Relaxed point defects in ScCuMg2 (Cmcm)

Each is one defect in a periodic cell, named by the atoms that it adds and removes. Nearby atoms may have rearranged, and its site needn't be the most stable one. Unless it was free, the lattice is the bulk crystal's, which may come from another functional.

One interstitial N atom (Cu12Mg24NSc12), relaxed in r2SCAN with the lattice free:
49
Lattice="0 -10.4291 0.0302 10.6385 0 0 -5.3192 5.1901 8.4684" pbc="T T T"
Mg 1.783 -1.466 0.402
Mg 8.896 -1.466 0.402
Mg 0.02 -6.681 0.465
Mg 3.58 -6.686 0.453
Mg 7.099 -6.686 0.453
Mg 5.34 -1.47 0.462
Cu 0.02 -2.623 2.034
Cu 1.78 -7.79 2.131
Cu 8.899 -7.79 2.131
Sc 1.799 -4.582 2.123
Sc 8.88 -4.582 2.123
Cu 3.512 -2.503 2.148
Cu 7.167 -2.503 2.148
Sc 3.591 0.643 2.082
Sc 7.088 0.643 2.082
Cu 5.34 -7.754 2.152
Sc 5.34 -4.531 2.173
Sc 0.02 0.571 2.223
Mg 3.537 -6.709 3.802
Mg 7.142 -6.709 3.802
Mg 0.02 -6.647 3.792
Mg -1.647 -1.464 3.821
Mg 1.688 -1.464 3.821
Mg 5.34 -1.475 3.807
N 0.02 -0.013 4.229
Mg -1.647 1.438 4.638
Mg 1.688 1.438 4.638
Mg 0.02 -3.808 4.697
Mg 3.537 -3.746 4.687
Mg 7.142 -3.746 4.687
Mg 5.34 1.449 4.651
Sc 0.02 -0.597 6.235
Sc 5.34 -5.924 6.315
Cu 5.34 -2.701 6.337
Cu -3.472 2.477 6.31
Cu 3.512 2.477 6.31
Sc -1.758 -5.873 6.365
Sc 1.799 -5.873 6.365
Cu -1.74 -2.665 6.358
Cu 1.78 -2.665 6.358
Sc -3.551 -0.669 6.376
Sc 3.591 -0.669 6.376
Cu 0.02 2.597 6.424
Mg -3.54 -3.769 8.036
Mg 0.02 -3.774 8.023
Mg 3.58 -3.769 8.036
Mg 5.34 1.445 7.997
Mg -1.743 1.44 8.057
Mg 1.783 1.44 8.057
